Relaxed structures: Hf3InN

In Hf3InN, a fraction x of the In atoms was replaced by Sc. Every composition used one cell of 10 atoms with 2 of these sites, and the atoms and the lattice relaxed.

Hf3InN (Cmcm), relaxed in HSE12:
{"group": "Cmcm", "cell": {"a": 3.326, "b": 11.78, "c": 9.046}, "sites": [["Hf", "4c", 0, 0.0351, 0.75], ["Hf", "8f", 0, 0.3785, 0.5366], ["In", "4c", 0, 0.2535, 0.25], ["N", "4a", 0, 0, 0]]}

Hf6ScInN2 (Amm2), relaxed in PBEsol:
{"group": "Amm2", "cell": {"a": 9.343, "b": 3.206, "c": 11.862}, "sites": [["Hf", "2a", 0, 0, 0.9839], ["Hf", "2b", 0.5, 0, 0.0178], ["Hf", "4c", 0.2314, 0, 0.6239], ["Hf", "4c", 0.2678, 0, 0.3772], ["In", "2a", 0, 0, 0.2517], ["N", "4c", 0.249, 0, 0.9998], ["Sc", "2b", 0.5, 0, 0.7449]]}

Hf6ScInN2 (Amm2), relaxed in HSE06:
{"group": "Amm2", "cell": {"a": 9.515, "b": 3.223, "c": 11.969}, "sites": [["Hf", "2a", 0, 0, 0.9863], ["Hf", "2b", 0.5, 0, 0.0164], ["Hf", "4c", 0.2334, 0, 0.6233], ["Hf", "4c", 0.2658, 0, 0.378], ["In", "2a", 0, 0, 0.2519], ["N", "4c", 0.2462, 0, 0.9991], ["Sc", "2b", 0.5, 0, 0.7446]]}

Hf6ScInN2 (Amm2), relaxed in HSE12:
{"group": "Amm2", "cell": {"a": 9.524, "b": 3.22, "c": 11.957}, "sites": [["Hf", "2a", 0, 0, 0.9865], ["Hf", "2b", 0.5, 0, 0.0164], ["Hf", "4c", 0.2335, 0, 0.6233], ["Hf", "4c", 0.2658, 0, 0.378], ["In", "2a", 0, 0, 0.252], ["N", "4c", 0.2453, 0, 0.999], ["Sc", "2b", 0.5, 0, 0.7444]]}

Hf3ScN (Cmcm), relaxed in r2SCAN:
{"group": "Cmcm", "cell": {"a": 3.178, "b": 12.097, "c": 9.604}, "sites": [["Hf", "4c", 0, 0.01, 0.75], ["Hf", "8f", 0, 0.3768, 0.5081], ["N", "4a", 0, 0, 0], ["Sc", "4c", 0, 0.2519, 0.25]]}

Hf3ScN (Cmcm), relaxed in HSE06:
{"group": "Cmcm", "cell": {"a": 3.182, "b": 12.112, "c": 9.658}, "sites": [["Hf", "4c", 0, 0.0104, 0.75], ["Hf", "8f", 0, 0.3773, 0.5087], ["N", "4a", 0, 0, 0], ["Sc", "4c", 0, 0.2517, 0.25]]}

Hf3ScN (Cmcm), relaxed in HSE12:
{"group": "Cmcm", "cell": {"a": 3.178, "b": 12.114, "c": 9.679}, "sites": [["Hf", "4c", 0, 0.0102, 0.75], ["Hf", "8f", 0, 0.3773, 0.5086], ["N", "4a", 0, 0, 0], ["Sc", "4c", 0, 0.2518, 0.25]]}
